Relaxed crystal structures

GdTaGe (P4/nmm), relaxed in r2SCAN:
{"group": "P4/nmm", "origin": 2, "cell": {"a": 4.005, "c": 8.014}, "sites": [["Gd", "2c", 0.25, 0.25, 0.3547], ["Ta", "2a", 0.75, 0.25, 0], ["Ge", "2c", 0.25, 0.25, 0.7632]]}

GdWGe (P4/nmm), relaxed in r2SCAN:
{"group": "P4/nmm", "origin": 2, "cell": {"a": 3.928, "c": 7.857}, "sites": [["Gd", "2c", 0.25, 0.25, 0.3556], ["W", "2a", 0.75, 0.25, 0], ["Ge", "2c", 0.25, 0.25, 0.7681]]}

GdHfGe (P4/nmm), relaxed in r2SCAN:
{"group": "P4/nmm", "origin": 2, "cell": {"a": 4.186, "c": 7.944}, "sites": [["Gd", "2c", 0.25, 0.25, 0.3525], ["Hf", "2a", 0.75, 0.25, 0], ["Ge", "2c", 0.25, 0.25, 0.7531]]}
